Relaxed surfaces of Sb4Te3 (R-3m)

Miller indices refer to the conventional cell with roughly a = 4.3 Å, c = 83.6 Å. A slab's termination, or an adsorbate's site, needn't be the most stable one. Unless it was free, the lattice is the bulk crystal's, which may come from another functional.

A (01-15) slab (24 Sb and 18 Te atoms), relaxed in r2SCAN+D4 with the first 18 atoms held:
42
Lattice="4.3027 0 0 2.1514 28.9696 0 0 0 25.0563" pbc="T T F"
Te 2.151 12.897 10.425
Te 2.151 2.274 10.637
Te 4.303 20.305 10.78
Te 4.303 9.682 10.991
Sb 2.151 28.411 11.287
Sb 2.151 18.382 11.629
Sb 2.151 7.775 11.844
Sb 4.303 26.66 12.174
Te 4.303 16.201 12.422
Te 4.303 5.579 12.634
Sb 2.151 24.089 12.882
Sb 2.151 14.005 13.212
Sb 2.151 3.398 13.427
Sb 4.303 22.339 13.769
Te 4.303 12.098 14.065
Te 4.303 1.475 14.277
Te 2.151 19.506 14.419
Te 2.151 8.884 14.631
Te 2.153 21.278 7.206
Te 2.154 10.562 7.37
Sb 4.303 19.515 8.011
Sb 2.152 0.922 8.094
Sb 4.305 8.875 8.223
Sb 2.151 27.982 8.469
Te 2.154 17.089 9.03
Te 2.153 6.357 9.064
Sb 4.304 25.185 9.487
Sb 4.304 14.866 9.663
Sb 4.304 4.404 9.777
Sb 2.152 23.353 9.975
Sb 4.302 27.397 15.081
Sb 4.302 17.377 15.279
Sb 4.302 6.914 15.394
Sb 2.15 25.565 15.569
Te 2.149 4.691 16.026
Te 2.149 15.423 15.993
Sb 4.303 22.768 16.587
Sb 4.301 12.905 16.833
Sb 4.302 2.265 17.045
Sb 2.151 20.858 16.962
Te 2.149 11.218 17.686
Te 2.15 0.502 17.85

A (01-18) slab (24 Sb and 18 Te atoms), relaxed in r2SCAN+D4 with the first 16 atoms held:
42
Lattice="4.3027 0 0 0 29.9901 0 0 0 26.0132" pbc="T T F"
Sb 0 0.042 11.232
Sb 0 15.133 11.266
Te 2.151 12.871 11.788
Te 2.151 28.019 11.842
Sb 0 25.129 12.143
Sb 0 10.596 12.305
Sb 2.151 23.284 12.812
Te 2.151 8.599 12.921
Te 0 5.34 13.093
Sb 0 20.646 13.202
Sb 2.151 3.343 13.708
Sb 2.151 18.801 13.87
Te 0 1.068 14.225
Te 0 15.91 14.172
Sb 2.151 28.797 14.748
Sb 2.151 13.898 14.781
Te 0 18.679 7.32
Sb 2.151 16.81 7.906
Te 0 14.3 8.516
Sb 2.151 11.97 8.905
Sb 2.151 26.985 9.121
Sb 0 25.051 9.276
Te 0 9.968 9.371
Te 2.151 6.569 9.575
Sb 2.151 22.157 9.955
Sb 0 20.268 10.214
Sb 0 4.78 10.26
Te 2.151 17.236 10.767
Te 2.151 2.185 10.865
Te 0 11.755 15.148
Te 0 26.694 15.246
Sb 2.151 9.16 15.753
Sb 2.151 23.661 15.799
Sb 0 21.772 16.058
Te 0 7.371 16.439
Te 2.151 3.972 16.642
Sb 2.151 18.879 16.737
Sb 0 16.945 16.892
Sb 0 1.97 17.108
Te 2.151 29.63 17.497
Sb 0 27.12 18.107
Te 2.151 25.251 18.693

A (0 1 -1 14) slab (32 Sb and 24 Te atoms), relaxed in r2SCAN+D4 with the first 14 atoms held:
56
Lattice="4.3027 0 0 0 33.2122 0 0 0 27.0704" pbc="T T F"
Te 2.151 10.118 13.402
Te 0 22.171 13.52
Sb 0 31.61 13.489
Sb 0 3.382 13.637
Te 2.151 5.703 13.605
Sb 0 8.036 13.581
Sb 0 27.005 13.575
Sb 2.151 15.421 13.746
Te 0 17.754 13.722
Sb 2.151 20.075 13.69
Te 2.151 1.286 13.807
Sb 2.151 25.06 13.838
Sb 2.151 29.665 13.752
Te 0 13.339 13.924
Te 2.151 9.898 7.308
Sb 2.151 19.255 7.344
Sb 0 2.617 7.434
Te 2.151 5.445 7.378
Sb 0 7.882 7.413
Te 0 21.599 7.358
Te 0 26.161 7.425
Sb 2.151 0.685 7.543
Te 0 17.179 7.53
Sb 2.151 24.13 7.523
Sb 0 31.067 7.481
Sb 2.151 29.158 7.568
Sb 2.151 5.376 10.121
Te 0 12.208 10.131
Sb 0 21.707 10.241
Te 0 3.17 10.277
Te 0 7.7 10.288
Sb 2.151 10.297 10.284
Te 2.151 23.909 10.338
Sb 2.151 0.344 10.373
Sb 0 17.052 10.415
Te 2.151 19.531 10.358
Sb 0 26.837 10.421
Sb 2.151 28.778 10.413
Sb 0 31.609 10.365
Te 2.151 15.061 10.582
Sb 0 22.708 16.446
Sb 2.151 5.973 16.526
Sb 0 27.467 16.471
Te 0 8.053 16.565
Sb 0 17.879 16.641
Te 2.151 20.036 16.611
Sb 2.151 24.653 16.641
Sb 2.151 29.366 16.611
Te 0 32.286 16.599
Sb 2.151 1.045 16.708
Te 0 3.612 16.748
Te 2.151 15.693 16.723
Sb 0 13.143 16.794
Te 2.151 11.241 17.054
Sb 0 4.052 19.663
Te 2.151 5.888 19.75

A (0 1 -1 14) slab (32 Sb and 24 Te atoms), relaxed in r2SCAN+D4 with the first 14 atoms held:
56
Lattice="4.3027 0 0 0 33.2122 0 0 0 27.0704" pbc="T T F"
Te 2.151 10.118 13.402
Te 0 22.171 13.52
Sb 0 31.61 13.489
Sb 0 3.382 13.637
Te 2.151 5.703 13.605
Sb 0 8.036 13.581
Sb 0 27.005 13.575
Sb 2.151 15.421 13.746
Te 0 17.754 13.722
Sb 2.151 20.075 13.69
Te 2.151 1.286 13.807
Sb 2.151 25.06 13.838
Sb 2.151 29.665 13.752
Te 0 13.339 13.924
Te 2.151 9.91 7.306
Sb 0 2.601 7.42
Te 2.151 5.455 7.371
Sb 0 7.89 7.414
Sb 2.151 19.278 7.362
Te 0 21.598 7.351
Te 0 26.216 7.386
Sb 2.151 0.661 7.535
Te 0 17.176 7.547
Sb 2.151 24.22 7.495
Sb 0 31.043 7.476
Sb 2.151 29.14 7.57
Sb 2.151 5.361 10.113
Te 0 12.219 10.139
Sb 0 21.749 10.217
Te 0 3.165 10.256
Te 0 7.7 10.285
Sb 2.151 10.299 10.286
Te 2.151 19.546 10.34
Te 2.151 23.945 10.313
Sb 2.151 0.326 10.366
Sb 0 17.058 10.413
Sb 2.151 28.814 10.441
Sb 0 31.585 10.382
Sb 0 26.876 10.482
Te 2.151 15.058 10.598
Sb 0 22.716 16.436
Sb 2.151 5.968 16.516
Sb 0 27.472 16.504
Te 0 8.056 16.556
Sb 0 17.866 16.634
Te 2.151 20.035 16.588
Sb 2.151 24.666 16.637
Sb 2.151 29.365 16.623
Sb 2.151 1.034 16.711
Te 0 3.63 16.735
Te 2.151 15.696 16.734
Te 0 32.28 16.667
Sb 0 13.142 16.797
Te 2.151 11.243 17.052
Sb 0 4.067 19.664
Te 2.151 5.922 19.751

A (0 1 -1 11) slab (32 Sb and 24 Te atoms), relaxed in r2SCAN+D4 with the first 19 atoms held:
56
Lattice="4.3027 0 0 2.1514 31.422 0 0 0 27.4426" pbc="T T F"
Sb 2.151 22.624 11.603
Sb 2.151 17.65 11.96
Te 4.303 20.556 11.984
Sb 4.303 15.742 12.418
Sb 2.151 13.077 12.511
Te 2.151 8.262 12.945
Sb 4.303 11.168 12.968
Sb 4.303 6.194 13.325
Te 2.151 3.889 13.591
Sb 4.303 1.57 13.851
Te 2.151 27.681 14.045
Te 4.303 30.939 14.239
Sb 4.303 25.628 14.433
Te 2.151 23.309 14.693
Sb 4.303 21.004 14.959
Sb 4.303 16.03 15.316
Te 2.151 18.936 15.34
Sb 2.151 14.121 15.774
Sb 4.303 11.457 15.866
Sb 4.303 4.614 7.416
Te 2.151 31.102 7.35
Te 2.151 2.716 7.577
Te 2.151 26.709 7.944
Sb 4.303 29.238 7.863
Sb 4.303 24.541 8.347
Te 2.151 22.376 8.667
Sb 2.151 17.751 9.129
Sb 4.303 19.707 9.06
Sb 4.303 14.953 9.478
Sb 2.151 13.07 9.617
Te 4.303 10.14 9.732
Sb 2.152 8.226 10.023
Te 4.303 5.525 10.205
Sb 2.152 3.283 10.74
Te 4.303 29.399 10.744
Te 4.303 1.197 10.963
Sb 2.151 27.311 10.962
Te 4.303 24.946 11.21
Sb 2.151 9.51 16.194
Te 4.303 6.724 16.63
Sb 2.152 4.541 17.032
Te 4.303 2.218 17.125
Te 4.303 25.902 17.289
Sb 4.303 31.005 17.399
Te 2.152 29.104 17.628
Sb 2.152 23.802 17.67
Te 4.303 21.567 17.861
Sb 2.151 19.033 18.21
Te 4.303 17.081 18.51
Sb 2.151 14.165 18.656
Sb 4.303 12.272 18.805
Sb 2.151 9.522 19.048
Sb 4.303 7.606 19.393
Te 2.152 4.772 19.769
Sb 4.303 2.333 19.981
Te 2.152 0.323 20.309

A (1 2 -3 11) slab (64 Sb and 48 Te atoms), relaxed in r2SCAN+D4 with the first 44 atoms held:
112
Lattice="11.384 0 0 -4.0657 28.7634 0 0 0 25.4441" pbc="T T F"
Sb -0.813 27.058 10.625
Sb 1.626 24.653 10.663
Te 6.505 20.405 10.842
Sb 4.066 23.074 10.852
Sb -2.439 18.651 10.999
Te 0 16.639 11.109
Sb 2.439 14.611 11.216
Te 7.318 9.821 11.297
Te 4.879 12.874 11.377
Sb 9.758 8.083 11.457
Te 0.813 6.056 11.564
Sb 3.253 4.043 11.674
Te 5.692 2.29 11.831
Sb 4.066 28.385 11.821
Sb -2.439 24.4 12.048
Sb 6.505 26.805 12.01
Te 2.439 20.152 12.228
Sb 0 22.821 12.237
Sb 4.879 18.399 12.385
Te 7.318 16.386 12.495
Sb -1.626 14.358 12.602
Te 3.253 9.568 12.682
Sb 5.692 7.831 12.842
Te 0.813 12.621 12.762
Te 8.131 5.803 12.949
Sb 10.571 3.79 13.059
Te 1.626 2.037 13.217
Sb 0 28.132 13.207
Sb 4.879 24.147 13.434
Sb 2.439 26.552 13.396
Te -1.626 19.899 13.613
Sb 7.318 22.568 13.623
Sb 0.813 18.146 13.77
Te 3.253 16.133 13.88
Sb 5.692 14.106 13.987
Te -0.813 9.315 14.068
Te 8.131 12.368 14.148
Sb 1.626 7.578 14.228
Te 4.066 5.551 14.335
Sb 6.505 3.538 14.445
Te 8.945 1.784 14.602
Sb 7.318 27.879 14.592
Sb 0.813 23.894 14.819
Sb -1.626 26.3 14.781
Te 7.959 10.718 7.256
Te 1.603 6.964 7.373
Sb -1.096 9.035 7.508
Te 6.492 3.098 7.624
Sb 4.1 4.768 7.624
Sb 8.934 0.577 7.892
Sb 7.117 27.557 7.935
Sb -1.52 25.313 8.105
Sb 0.557 23.426 8.248
Sb 5.711 19.06 8.383
Te 3.433 21.251 8.398
Te 3.979 10.402 8.492
Te 8.169 17.305 8.489
Te 8.963 6.8 8.578
Sb -0.683 14.992 8.579
Sb 6.385 8.921 8.701
Te 1.731 13.581 8.669
Sb 0.142 5.06 8.842
Te 2.376 2.956 8.863
Te -0.758 21.05 9.309
Sb 3.113 27.52 9.257
Sb 4.859 0.442 9.355
Sb -3.298 23.562 9.393
Sb 1.618 19.443 9.536
Sb 5.819 25.307 9.559
Te 4.147 17.12 9.68
Sb 2.485 8.392 9.863
Te -0.019 10.118 9.945
Sb 6.613 15.187 9.914
Te 9.008 13.251 10.036
Te 9.738 2.284 10.15
Sb 7.387 3.972 10.102
Te 4.835 6.167 10.072
Sb -3.257 28.596 10.363
Sb 3.257 22.356 15.081
Sb 8.062 18.217 15.342
Te 5.712 19.905 15.295
Te 6.442 8.938 15.408
Te -0.77 16.022 15.372
Sb 8.837 7.002 15.53
Te 4.085 12.071 15.499
Sb 1.58 13.797 15.581
Te -0.081 5.069 15.765
Sb 2.447 2.746 15.908
Sb 5.565 25.645 15.885
Te 4.824 1.139 16.135
Sb -0.793 21.747 16.089
Sb 3.298 27.391 16.051
Sb -3.113 23.432 16.187
Sb 3.924 17.129 16.602
Te 1.69 19.233 16.581
Sb 9.065 13.268 16.743
Te 2.335 8.608 16.775
Sb 4.749 7.197 16.865
Te 6.487 15.389 16.866
Te 0.632 0.938 17.046
Te 7.281 4.884 16.956
Te 0.086 11.787 16.952
Sb 9.739 3.129 17.061
Sb -0.557 27.526 17.196
Sb 1.52 25.64 17.339
Sb 4.267 23.395 17.509
Sb 6.516 21.612 17.552
Sb -0.035 17.421 17.82
Te -2.426 19.091 17.82
Sb 5.161 13.154 17.936
Te 2.463 15.225 18.071
Te 7.49 11.471 18.188

A (1 2 -3 11) slab (64 Sb and 48 Te atoms), relaxed in r2SCAN+D4 with the first 44 atoms held:
112
Lattice="11.384 0 0 -4.0657 28.7634 0 0 0 25.4441" pbc="T T F"
Sb -0.813 27.058 10.625
Sb 1.626 24.653 10.663
Te 6.505 20.405 10.842
Sb 4.066 23.074 10.852
Sb -2.439 18.651 10.999
Te 0 16.639 11.109
Sb 2.439 14.611 11.216
Te 7.318 9.821 11.297
Te 4.879 12.874 11.377
Sb 9.758 8.083 11.457
Te 0.813 6.056 11.564
Sb 3.253 4.043 11.674
Te 5.692 2.29 11.831
Sb 4.066 28.385 11.821
Sb -2.439 24.4 12.048
Sb 6.505 26.805 12.01
Te 2.439 20.152 12.228
Sb 0 22.821 12.237
Sb 4.879 18.399 12.385
Te 7.318 16.386 12.495
Sb -1.626 14.358 12.602
Te 3.253 9.568 12.682
Sb 5.692 7.831 12.842
Te 0.813 12.621 12.762
Te 8.131 5.803 12.949
Sb 10.571 3.79 13.059
Te 1.626 2.037 13.217
Sb 0 28.132 13.207
Sb 4.879 24.147 13.434
Sb 2.439 26.552 13.396
Te -1.626 19.899 13.613
Sb 7.318 22.568 13.623
Sb 0.813 18.146 13.77
Te 3.253 16.133 13.88
Sb 5.692 14.106 13.987
Te -0.813 9.315 14.068
Te 8.131 12.368 14.148
Sb 1.626 7.578 14.228
Te 4.066 5.551 14.335
Sb 6.505 3.538 14.445
Te 8.945 1.784 14.602
Sb 7.318 27.879 14.592
Sb 0.813 23.894 14.819
Sb -1.626 26.3 14.781
Te 7.958 10.716 7.253
Te 1.61 6.965 7.37
Sb -1.098 9.036 7.501
Te 6.487 3.091 7.631
Sb 4.104 4.76 7.632
Sb 8.943 0.575 7.91
Sb 7.099 27.54 7.962
Sb -1.509 25.316 8.111
Sb 0.588 23.442 8.228
Te 3.395 21.196 8.33
Sb 5.663 19.117 8.388
Te 3.98 10.407 8.495
Te 8.179 17.305 8.499
Te 8.962 6.794 8.58
Sb -0.681 15.02 8.594
Sb 6.382 8.922 8.702
Te 1.734 13.594 8.667
Sb 0.137 5.074 8.841
Te 2.379 2.951 8.885
Te -0.744 21.081 9.327
Sb 3.112 27.515 9.268
Sb 4.861 0.447 9.359
Sb -3.292 23.559 9.395
Sb 1.597 19.423 9.537
Sb 5.804 25.271 9.553
Te 4.138 17.137 9.683
Sb 2.481 8.398 9.863
Te -0.02 10.118 9.933
Sb 6.63 15.216 9.887
Te 9.006 13.259 10.033
Sb 7.385 4.001 10.105
Te 4.84 6.167 10.076
Te 9.739 2.299 10.158
Sb -3.256 28.602 10.381
Sb 3.256 22.35 15.063
Sb 8.065 18.188 15.339
Te 5.71 19.89 15.286
Te 6.443 8.93 15.411
Te -0.774 16.022 15.368
Te 4.086 12.071 15.512
Sb 8.819 6.973 15.557
Sb 1.585 13.791 15.581
Te -0.073 5.052 15.761
Sb 2.469 2.766 15.907
Sb 5.58 25.682 15.891
Sb 3.292 27.393 16.049
Te 4.81 1.108 16.117
Sb -0.796 21.742 16.085
Sb -3.112 23.438 16.176
Sb 3.929 17.115 16.603
Te 1.687 19.238 16.559
Sb 9.068 13.267 16.742
Te 2.332 8.595 16.777
Te 7.271 4.884 16.946
Sb 4.747 7.169 16.85
Te 0.086 11.783 16.949
Te 6.488 15.395 16.864
Te 0.67 0.993 17.115
Sb 9.787 3.072 17.056
Sb -0.588 27.511 17.216
Sb 1.509 25.636 17.333
Sb 6.506 21.614 17.534
Sb 4.285 23.412 17.482
Sb -0.038 17.429 17.812
Te -2.421 19.098 17.813
Sb 5.164 13.153 17.943
Te 2.456 15.225 18.074
Te 7.492 11.473 18.191

A (0 1 -1 11) slab (32 Sb and 24 Te atoms), relaxed in r2SCAN+D4 with the first 22 atoms held:
56
Lattice="4.3027 0 0 2.1514 31.422 0 0 0 27.8961" pbc="T T F"
Sb 2.151 22.624 11.409
Sb 2.151 17.65 11.766
Te 4.303 20.556 11.79
Sb 4.303 15.742 12.224
Sb 2.151 13.077 12.317
Te 2.151 8.262 12.75
Sb 4.303 11.168 12.774
Sb 4.303 6.194 13.131
Te 2.151 3.889 13.397
Sb 4.303 1.57 13.657
Te 2.151 27.681 13.851
Te 4.303 30.939 14.045
Sb 4.303 25.628 14.239
Te 2.151 23.309 14.499
Sb 4.303 21.004 14.765
Sb 4.303 16.03 15.122
Te 2.151 18.936 15.146
Sb 2.151 14.121 15.58
Sb 4.303 11.457 15.672
Te 4.303 6.642 16.106
Sb 2.151 9.548 16.13
Sb 2.151 4.574 16.487
Te 2.151 31.23 7.273
Sb 4.303 29.364 7.647
Te 2.151 26.727 7.756
Sb 4.303 24.529 8.144
Te 2.151 22.375 8.464
Sb 2.151 17.743 8.936
Sb 4.303 19.7 8.875
Sb 4.303 14.934 9.291
Sb 2.151 13.047 9.422
Te 4.303 10.113 9.571
Sb 2.151 8.165 9.882
Te 4.303 5.62 10.227
Sb 2.151 3.388 10.418
Te 4.303 29.401 10.532
Sb 2.151 27.322 10.684
Te 4.303 1.283 10.817
Te 4.303 24.931 11.003
Te 4.303 2.268 16.893
Te 4.303 25.915 17.079
Sb 4.303 31.298 17.212
Te 2.151 29.219 17.364
Sb 2.152 23.81 17.479
Te 4.303 21.578 17.669
Sb 2.152 19.033 18.015
Te 4.303 17.085 18.325
Sb 2.151 14.151 18.474
Sb 4.303 12.264 18.605
Sb 4.303 7.498 19.021
Sb 2.151 9.455 18.96
Te 2.151 4.824 19.432
Sb 4.303 2.669 19.752
Te 2.151 0.471 20.14
Sb 2.151 29.256 20.249
Te 4.303 27.391 20.623

A (12-38) slab (64 Sb and 48 Te atoms), relaxed in r2SCAN+D4 with the first 46 atoms held:
112
Lattice="11.384 0 0 3.2526 28.5442 0 0 0 26.7771" pbc="T T F"
Sb 3.253 27.984 11.217
Te 4.066 10.985 11.328
Te 1.626 14.038 11.26
Sb 5.692 25.583 11.372
Sb 6.505 9.257 11.573
Sb 8.131 24.015 11.637
Te 8.945 7.238 11.778
Te 10.571 21.349 11.757
Sb 11.384 5.233 11.986
Sb 13.01 19.605 11.999
Te 2.439 3.489 12.228
Te 4.066 17.6 12.207
Sb 4.879 0.823 12.348
Sb 6.505 15.581 12.412
Sb 10.571 27.799 12.613
Te 11.384 10.8 12.725
Te 8.945 13.853 12.656
Sb 13.01 25.398 12.768
Sb 2.439 9.072 12.969
Sb 4.066 23.83 13.033
Te 4.879 7.052 13.174
Te 6.505 21.164 13.153
Sb 7.318 5.047 13.382
Sb 8.945 19.42 13.395
Te 9.758 3.304 13.624
Te 11.384 17.415 13.603
Sb 0.813 0.637 13.744
Sb 2.439 15.395 13.808
Sb 6.505 27.613 14.009
Te 7.318 10.614 14.121
Te 4.879 13.668 14.052
Sb 8.945 25.213 14.164
Sb 9.758 8.887 14.365
Sb 11.384 23.645 14.43
Te 2.439 20.979 14.549
Te 0.813 6.867 14.571
Sb 3.253 4.862 14.778
Sb 4.879 19.235 14.791
Te 5.692 3.118 15.02
Te 7.318 17.23 14.999
Sb 8.131 0.452 15.14
Sb 9.758 15.21 15.204
Te 12.197 13.483 15.449
Sb 13.823 27.428 15.405
Te 3.253 10.429 15.517
Sb 4.879 25.028 15.56
Te 4.706 11.715 7.266
Te 9.734 7.952 7.54
Sb 7.023 10.058 7.586
Sb 0.857 5.805 7.897
Te 3.236 4.105 7.983
Sb 5.678 1.582 8.379
Te 12.094 11.443 8.503
Sb 11.171 28.343 8.509
Te 5.714 7.874 8.769
Sb 3.13 9.977 8.787
Sb 13.934 26.113 8.788
Sb 4.623 24.231 9.025
Sb 8.286 6.115 9.105
Te 10.514 4.044 9.186
Te 7.51 22.08 9.27
Sb 9.806 19.853 9.361
Te 12.238 18.118 9.559
Sb 1.609 1.518 9.842
Sb 3.347 15.734 9.774
Sb 7.172 28.374 9.833
Sb 10.62 9.491 9.968
Te 8.135 11.226 9.977
Te 5.779 14.363 9.96
Te 3.31 21.91 10.182
Sb 12.157 24.424 10.16
Sb 9.884 26.168 10.243
Te 1.593 7.294 10.31
Sb 4.132 5.088 10.416
Te 6.48 3.398 10.542
Sb 5.703 20.327 10.489
Te 8.22 18.007 10.765
Sb 8.938 0.962 10.88
Sb 10.675 16.054 11.096
Sb 5.588 8.413 15.681
Sb 7.325 23.505 15.897
Te 8.042 6.46 16.012
Te 9.782 21.07 16.236
Sb 10.56 4.14 16.288
Sb 12.131 19.379 16.361
Te 3.286 17.173 16.467
Sb 9.631 26.843 16.534
Sb 4.106 0.043 16.617
Te 1.569 2.558 16.595
Te 10.484 10.104 16.817
Te 8.127 13.241 16.8
Sb 5.643 14.977 16.809
Sb 3.27 22.949 16.935
Sb 12.343 24.637 16.944
Sb 1.532 8.733 17.003
Te 4.025 6.35 17.218
Sb 6.457 4.614 17.416
Te 8.753 2.388 17.507
Te 5.749 20.423 17.591
Sb 7.977 18.352 17.672
Sb 0.256 0.236 17.752
Sb 1.749 14.491 17.99
Te 10.549 16.594 18.008
Sb 5.581 26.899 17.989
Te 4.169 13.024 18.274
Sb 8.344 24.669 18.268
Sb 10.585 22.885 18.398
Te 13.027 20.362 18.794
Sb 4.022 18.662 18.88
Sb 9.24 14.409 19.191
Te 6.529 16.515 19.237
Te 11.557 12.753 19.511

A (1 1 -2 12) slab (40 Sb and 30 Te atoms), relaxed in r2SCAN+D4 with the first 26 atoms held:
70
Lattice="7.4525 0 0 2.4842 29.5757 0 0 0 24.3691" pbc="T T F"
Sb 8.695 26.323 10.469
Te 3.726 11.85 10.565
Te 4.968 19.472 10.635
Te 7.453 4.839 10.682
Sb 6.21 27.776 10.912
Sb 1.242 13.457 11.054
Sb 4.968 6.729 11.257
Sb 2.484 21.985 11.399
Te 6.21 15.347 11.629
Te 1.242 0.714 11.676
Te 2.484 8.336 11.745
Sb 7.453 23.439 11.841
Sb 6.21 2.337 12.17
Sb 3.726 17.223 12.199
Sb 4.968 25.697 12.528
Te 7.453 11.224 12.624
Te 3.726 4.213 12.74
Te 8.695 18.846 12.693
Sb 2.484 27.15 12.97
Sb 4.968 12.831 13.112
Sb 1.242 6.103 13.315
Sb 6.21 21.359 13.457
Te 4.968 0.088 13.734
Te 2.484 14.721 13.687
Te 6.21 7.71 13.804
Sb 3.726 22.813 13.9
Sb 4.913 8.143 7.424
Sb 2.578 23.235 7.442
Te 1.324 2.101 7.561
Te 2.536 9.573 7.647
Te 6.379 16.662 7.629
Sb 7.766 24.879 8.057
Sb 6.508 3.684 8.198
Sb 4.082 18.289 8.185
Te 3.744 5.699 8.507
Te 7.63 12.717 8.57
Sb 4.842 26.913 8.566
Te 9.164 20.792 8.752
Sb 5.305 14.298 9.076
Sb 2.587 28.476 9.115
Sb 1.356 7.497 9.223
Te 5.023 1.504 9.338
Sb 6.312 22.721 9.312
Te 2.581 16.266 9.555
Te 6.191 9.074 9.778
Sb 3.906 24.243 9.76
Sb 2.574 2.942 9.937
Sb 7.588 18.068 10.067
Sb 2.349 1.493 14.302
Sb 7.363 16.618 14.432
Te 3.746 10.486 14.591
Sb 8.515 24.893 14.609
Te 7.356 3.294 14.814
Te 4.913 18.056 15.031
Sb 1.128 12.063 15.146
Sb 6.109 26.415 15.057
Sb 4.632 5.263 15.293
Sb 2.381 20.659 15.254
Te 3.257 28.344 15.617
Te 2.306 6.843 15.799
Sb 7.579 22.223 15.803
Te 6.192 13.861 15.862
Sb 5.854 1.271 16.184
Sb 3.429 15.876 16.171
Sb 4.655 24.257 16.312
Te 3.558 2.898 16.74
Te 7.401 9.987 16.722
Te 8.613 17.459 16.808
Sb 5.023 11.417 16.945
Sb 2.391 25.9 16.927

A (0 1 -1 14) slab (32 Sb and 24 Te atoms), relaxed in r2SCAN+D4 with the first 14 atoms held:
56
Lattice="4.3027 0 0 0 33.2122 0 0 0 27.1262" pbc="T T F"
Te 2.151 10.118 13.402
Te 0 22.171 13.52
Sb 0 31.61 13.489
Sb 0 3.382 13.637
Te 2.151 5.703 13.605
Sb 0 8.036 13.581
Sb 0 27.005 13.575
Sb 2.151 15.421 13.746
Te 0 17.754 13.722
Sb 2.151 20.075 13.69
Te 2.151 1.286 13.807
Sb 2.151 25.06 13.838
Sb 2.151 29.665 13.752
Te 0 13.339 13.924
Te 0 21.673 7.337
Sb 2.151 19.356 7.378
Te 0 26.372 7.361
Sb 0 31.209 7.416
Sb 0 2.882 7.459
Sb 2.151 24.4 7.48
Sb 2.151 0.873 7.579
Te 2.151 5.401 7.55
Te 0 17.234 7.551
Sb 2.151 29.317 7.566
Te 0 12.099 10.191
Sb 0 21.858 10.173
Sb 2.151 5.378 10.277
Te 2.151 19.612 10.323
Te 2.151 24.06 10.294
Sb 2.151 0.421 10.376
Te 0 3.165 10.385
Sb 0 17.083 10.406
Sb 0 31.661 10.408
Sb 2.151 10.192 10.517
Sb 0 27.03 10.51
Sb 2.151 28.985 10.468
Te 0 7.636 10.646
Te 2.151 15.074 10.584
Sb 0 22.721 16.425
Sb 0 27.468 16.529
Sb 2.151 6.076 16.577
Sb 0 17.858 16.635
Te 2.151 20.027 16.584
Sb 2.151 24.668 16.638
Sb 2.151 1.295 16.719
Te 0 3.576 16.723
Te 2.151 15.685 16.729
Sb 2.151 29.352 16.66
Te 0 8.039 16.829
Sb 0 13.12 16.792
Te 0 32.379 16.76
Te 2.151 11.223 17.078
Sb 0 3.711 19.699
Sb 0 32.346 19.697
Te 2.151 5.561 19.995
Te 2.151 0.92 20.263

A (12-38) slab (64 Sb and 48 Te atoms), relaxed in r2SCAN+D4 with the first 40 atoms held:
112
Lattice="11.384 0 0 3.2526 28.5442 0 0 0 25.381" pbc="T T F"
Te 6.505 3.674 10.832
Te 8.131 17.786 10.81
Sb 8.945 1.008 10.951
Sb 10.571 15.766 11.016
Sb 3.253 27.984 11.217
Te 4.066 10.985 11.328
Te 1.626 14.038 11.26
Sb 5.692 25.583 11.372
Sb 6.505 9.257 11.573
Sb 8.131 24.015 11.637
Te 8.945 7.238 11.778
Te 10.571 21.349 11.757
Sb 11.384 5.233 11.986
Sb 13.01 19.605 11.999
Te 2.439 3.489 12.228
Te 4.066 17.6 12.207
Sb 4.879 0.823 12.348
Sb 6.505 15.581 12.412
Sb 10.571 27.799 12.613
Te 11.384 10.8 12.725
Te 8.945 13.853 12.656
Sb 13.01 25.398 12.768
Sb 2.439 9.072 12.969
Sb 4.066 23.83 13.033
Te 4.879 7.052 13.174
Te 6.505 21.164 13.153
Sb 7.318 5.047 13.382
Sb 8.945 19.42 13.395
Te 9.758 3.304 13.624
Te 11.384 17.415 13.603
Sb 0.813 0.637 13.744
Sb 2.439 15.395 13.808
Sb 6.505 27.613 14.009
Te 7.318 10.614 14.121
Te 4.879 13.668 14.052
Sb 8.945 25.213 14.164
Sb 9.758 8.887 14.365
Sb 11.384 23.645 14.43
Te 2.439 20.979 14.549
Te 0.813 6.867 14.571
Te 4.708 11.672 7.229
Sb 6.475 26.435 7.355
Te 9.771 7.958 7.533
Sb 8.806 24.844 7.47
Sb 7.04 10.021 7.566
Te 11.463 22.125 7.599
Sb 0.866 5.74 7.885
Sb 2.347 20.388 8.044
Te 3.271 4.126 8.06
Te 4.972 18.333 8.144
Sb 7.434 16.096 8.393
Te 12.126 11.469 8.509
Te 9.879 14.662 8.526
Sb 5.755 1.681 8.672
Te 5.727 7.822 8.717
Te 7.53 22.45 8.698
Sb 13.92 26.274 8.719
Sb 11.063 28.325 8.658
Sb 3.128 9.971 8.782
Sb 4.812 24.622 8.755
Sb 8.285 6.161 9.105
Sb 9.658 20.596 9.081
Te 10.548 4.007 9.24
Te 12.276 18.317 9.326
Sb 3.406 16.384 9.681
Sb 1.605 1.472 9.804
Sb 7.155 28.272 9.773
Te 8.115 11.238 9.941
Te 5.742 14.378 9.887
Sb 10.589 9.542 9.958
Sb 9.814 25.89 9.99
Sb 12.297 24.365 10.103
Te 1.558 7.287 10.293
Sb 5.95 19.94 10.279
Sb 4.018 5.244 10.51
Te 3.339 21.594 10.457
Te 5.605 3.059 14.924
Sb 4.927 19.409 14.871
Sb 2.995 4.712 15.102
Te 7.386 17.366 15.088
Sb 8.031 0.288 15.278
Te 12.214 13.414 15.439
Sb 9.74 15.11 15.423
Sb 13.767 27.307 15.39
Te 3.203 10.275 15.494
Sb 7.34 23.181 15.577
Sb 5.042 24.925 15.608
Sb 5.538 8.268 15.7
Te 8.053 6.336 16.055
Te 9.781 20.645 16.141
Sb 10.671 4.057 16.3
Sb 12.043 18.492 16.276
Sb 4.133 0.03 16.626
Sb 5.817 14.681 16.599
Te 1.415 2.203 16.683
Te 3.218 16.831 16.664
Sb 3.19 22.972 16.709
Sb 12.518 24.872 16.723
Sb 9.661 26.923 16.662
Te 10.45 9.99 16.855
Te 8.202 13.183 16.872
Sb 1.511 8.557 16.988
Te 3.973 6.32 17.237
Sb 6.597 4.264 17.337
Te 5.674 20.527 17.32
Sb 8.078 18.913 17.496
Te 8.865 2.528 17.782
Sb 1.905 14.632 17.815
Te 10.558 16.695 17.848
Sb 3.391 28.353 17.91
Sb 5.723 26.762 18.026
Te 4.236 12.981 18.152
